Relaxed structures: monolayer arsenene on HfTe2

The learned potential PET-MAD placed the sheet on the contact. DFT then relaxed the sheet and the contact's outer planes.

The sheet on a slab of the contact (As18Hf14Te28), relaxed in r2SCAN+rVV10:
60
Lattice="10.6782 0 0 -5.3391 9.2476 0 0 0 29.4133" pbc="T T F"
Te 6.102 0.881 7.104
Te -0.763 2.202 7.104
Te 3.051 3.523 7.104
Te 6.865 4.844 7.104
Te 0 6.165 7.104
Te 3.814 7.486 7.104
Te -3.051 8.807 7.104
Hf 8.39 0.44 8.824
Hf 1.526 1.762 8.824
Hf 5.339 3.083 8.824
Hf -1.525 4.404 8.824
Hf 2.288 5.725 8.824
Hf 6.102 7.046 8.824
Hf -0.763 8.367 8.824
Te 0 0 10.54
Te 3.814 1.321 10.54
Te 7.627 2.642 10.54
Te 0.763 3.963 10.54
Te 4.576 5.284 10.54
Te -2.288 6.605 10.54
Te 1.526 7.926 10.54
Te 6.098 0.88 13.821
Te -0.758 2.205 13.823
Te 3.055 3.52 13.822
Te 6.865 4.84 13.824
Te -0.003 6.168 13.824
Te 3.815 7.486 13.811
Te -3.05 8.812 13.822
Hf 8.393 0.439 15.53
Hf 1.528 1.762 15.545
Hf 5.338 3.081 15.544
Hf -1.525 4.405 15.548
Hf 2.289 5.73 15.532
Hf 6.098 7.046 15.532
Hf -0.763 8.371 15.544
Te -2.3 6.609 17.25
Te 3.814 1.322 17.272
Te 7.633 2.629 17.251
Te 0.774 3.974 17.253
Te 4.573 5.283 17.258
Te 1.528 7.932 17.257
Te -5.338 9.245 17.258
As 1.958 0.279 20.832
As 5.523 0.292 20.832
As 9.054 0.305 20.838
As 3.725 3.38 20.831
As 1.948 6.429 20.847
As 0.136 3.365 20.923
As 7.299 3.41 20.926
As -1.582 6.43 20.936
As 5.539 6.466 20.85
As 0.174 1.274 22.232
As 3.737 1.319 22.196
As 7.282 1.316 22.236
As 1.96 4.386 22.24
As 5.474 4.423 22.241
As -3.38 7.5 22.248
As 0.214 7.504 22.244
As 3.732 7.485 22.194
As -1.607 4.396 22.342

The sheet on a slab of the contact (As32Hf26Te52), relaxed in r2SCAN+rVV10:
110
Lattice="14.2377 0 0 -7.1188 12.3302 0 0 0 29.6954" pbc="T T F"
Te 6.024 0.316 7.136
Te 9.857 1.265 7.136
Te -0.548 2.213 7.136
Te 3.286 3.162 7.136
Te 7.119 4.11 7.136
Te 10.952 5.059 7.136
Te 0.548 6.007 7.136
Te 4.381 6.955 7.136
Te 8.214 7.904 7.136
Te -2.19 8.852 7.136
Te 1.643 9.801 7.136
Te 5.476 10.749 7.136
Te -4.928 11.698 7.136
Hf 12.047 0.632 8.895
Hf 1.643 1.581 8.895
Hf 5.476 2.529 8.895
Hf 9.309 3.478 8.895
Hf -1.095 4.426 8.895
Hf 2.738 5.375 8.895
Hf 6.571 6.323 8.895
Hf -3.833 7.272 8.895
Hf 0 8.22 8.895
Hf 3.833 9.169 8.895
Hf 7.666 10.117 8.895
Hf -2.738 11.066 8.895
Hf 1.095 12.014 8.895
Te 0 0 10.649
Te 3.833 0.949 10.649
Te 7.666 1.897 10.649
Te 11.5 2.845 10.649
Te 1.095 3.794 10.649
Te 4.928 4.742 10.649
Te 8.762 5.691 10.649
Te -1.643 6.639 10.649
Te 2.19 7.588 10.649
Te 6.024 8.536 10.649
Te -4.381 9.485 10.649
Te -0.548 10.433 10.649
Te 3.286 11.382 10.649
Te 6.029 0.321 13.932
Te 9.861 1.266 13.938
Te -0.545 2.203 13.939
Te 3.289 3.156 13.945
Te 7.122 4.111 13.943
Te 10.956 5.051 13.929
Te 0.551 5.997 13.934
Te 4.375 6.953 13.944
Te 8.207 7.901 13.928
Te -2.189 8.85 13.916
Te 1.643 9.802 13.932
Te 5.468 10.747 13.938
Te -4.931 11.695 13.928
Hf 12.047 0.629 15.697
Hf 1.646 1.57 15.697
Hf 5.482 2.528 15.701
Hf 9.315 3.482 15.696
Hf -1.094 4.42 15.69
Hf 2.735 5.368 15.703
Hf 6.569 6.327 15.699
Hf -3.833 7.273 15.672
Hf -0.005 8.215 15.677
Hf 3.824 9.168 15.698
Hf 7.665 10.115 15.685
Hf -2.734 11.061 15.674
Hf 1.096 12.014 15.69
Te 3.844 0.929 17.445
Te 8.773 5.705 17.444
Te -1.649 6.637 17.438
Te 2.171 7.587 17.447
Te 6.016 8.545 17.449
Te -4.376 9.483 17.436
Te -0.549 10.427 17.439
Te 7.681 1.899 17.452
Te 11.507 2.843 17.456
Te 1.091 3.776 17.451
Te 4.931 4.742 17.453
Te 3.278 11.385 17.457
Te 7.119 12.316 17.454
As 10.179 1.562 20.927
As -2.243 4.658 20.939
As -4.038 7.703 20.922
As -5.798 10.819 20.937
As -2.262 10.838 20.929
As 1.321 10.796 20.939
As 4.899 10.777 20.946
As -0.442 1.606 20.955
As -0.423 7.73 20.952
As 3.094 1.625 21.122
As 6.595 1.589 21.093
As 8.375 4.622 21.087
As 1.367 4.681 21.141
As 3.143 7.689 21.135
As 6.652 7.667 21.103
As 4.865 4.644 21.283
As 11.969 2.592 22.293
As 10.23 5.675 22.338
As -2.249 8.758 22.266
As 8.48 8.775 22.338
As -0.467 11.789 22.339
As 3.111 11.833 22.29
As 6.66 11.858 22.299
As 8.455 2.54 22.413
As -0.511 5.707 22.37
As 1.306 8.783 22.375
As 4.915 8.803 22.445
As -4.035 11.814 22.355
As 1.258 2.595 22.461
As 4.864 2.545 22.584
As 3.074 5.706 22.613
As 6.702 5.675 22.574
